Relaxed structures: SrAuAl4Ge2

One point defect at a time was put into SrAuAl4Ge2: Au-on-Ge antisite; Sr vacancy. The perfect cell has 32 atoms. Its lattice was held, and the atoms relaxed.

SrAuAl4Ge2 (R-3m), relaxed in r2SCAN (VASP):
{"group": "R-3m", "cell": {"a": 4.211, "c": 33.083}, "sites": [["Al", "6c", 0, 0, 0.1932], ["Al", "6c", 0, 0, 0.4209], ["Au", "3b", 0, 0, 0.5], ["Ge", "6c", 0, 0, 0.2712], ["Sr", "3a", 0, 0, 0]]}

SrAuAl4Ge2 (R-3m), relaxed in PBEsol (GPAW):
{"group": "R-3m", "cell": {"a": 4.211, "c": 32.923}, "sites": [["Al", "6c", 0, 0, 0.1934], ["Al", "6c", 0, 0, 0.4204], ["Au", "3b", 0, 0, 0.5], ["Ge", "6c", 0, 0, 0.2724], ["Sr", "3a", 0, 0, 0]]}

A neutral Au-on-Ge antisite in SrAuAl4Ge2 (R-3m), 32-atom cell, relaxed in r2SCAN (VASP):
{"group": "R3m", "cell": {"a": 8.423, "c": 33.083}, "sites": [["Al", "3a", 0, 0, 0.1918], ["Al", "3a", 0, 0, 0.421], ["Al", "3a", 0, 0, 0.5785], ["Al", "3a", 0, 0, 0.8092], ["Al", "9b", 0.0005, 0.5002, 0.1931], ["Al", "9b", 0.0005, 0.5002, 0.8064], ["Al", "9b", 0.0015, 0.5008, 0.5792], ["Al", "9b", 0.1677, 0.3354, 0.7541], ["Au", "3a", 0, 0, 0.4997], ["Au", "3a", 0, 0, 0.7322], ["Au", "9b", 0.1668, 0.3336, 0.8332], ["Ge", "3a", 0, 0, 0.2702], ["Ge", "9b", 0.1667, 0.3333, 0.6045], ["Ge", "9b", 0.1668, 0.3337, 0.062], ["Sr", "3a", 0, 0, 0.0003], ["Sr", "9b", 0.0009, 0.5005, 0.9998]]}

A neutral Au-on-Ge antisite in SrAuAl4Ge2 (R-3m), 32-atom cell, relaxed in PBEsol (GPAW):
{"group": "R3m", "cell": {"a": 8.421, "c": 32.923}, "sites": [["Al", "3a", 0, 0, 0.1916], ["Al", "3a", 0, 0, 0.4209], ["Al", "3a", 0, 0, 0.5797], ["Al", "3a", 0, 0, 0.8076], ["Al", "9b", 0.0008, 0.5004, 0.5798], ["Al", "9b", 0.1668, 0.3337, 0.14], ["Al", "9b", 0.1671, 0.3342, 0.5272], ["Al", "9b", 0.1673, 0.3346, 0.7535], ["Au", "3a", 0, 0, 0.2691], ["Au", "3a", 0, 0, 0.5004], ["Au", "9b", 0.0003, 0.5001, 0.5], ["Ge", "3a", 0, 0, 0.7283], ["Ge", "9b", 0.1667, 0.3334, 0.6058], ["Ge", "9b", 0.1667, 0.3335, 0.061], ["Sr", "3a", 0, 0, 0.9997], ["Sr", "9b", 0.1669, 0.3337, 0.3334]]}

A neutral Sr vacancy in SrAuAl4Ge2 (R-3m), 32-atom cell, relaxed in r2SCAN (VASP):
{"group": "R-3m", "cell": {"a": 8.423, "c": 33.083}, "sites": [["Al", "6c", 0, 0, 0.1938], ["Al", "6c", 0, 0, 0.4199], ["Al", "18h", 0.0008, 0.5004, 0.8063], ["Al", "18h", 0.0016, 0.5008, 0.5798], ["Au", "3b", 0, 0, 0.5], ["Au", "9d", 0, 0.5, 0.5], ["Ge", "6c", 0, 0, 0.2712], ["Ge", "18h", 0.0023, 0.5011, 0.7292], ["Sr", "9e", 0, 0.5, 0]]}

A neutral Sr vacancy in SrAuAl4Ge2 (R-3m), 32-atom cell, relaxed in PBEsol (GPAW):
{"group": "R-3m", "cell": {"a": 8.421, "c": 32.923}, "sites": [["Al", "6c", 0, 0, 0.194], ["Al", "6c", 0, 0, 0.4196], ["Al", "18h", 0, 0.5, 0.1944], ["Al", "18h", 0.0013, 0.5007, 0.5802], ["Au", "3b", 0, 0, 0.5], ["Au", "9d", 0, 0.5, 0.5], ["Ge", "6c", 0, 0, 0.2724], ["Ge", "18h", 0.0036, 0.5018, 0.7274], ["Sr", "9e", 0, 0.5, 0]]}
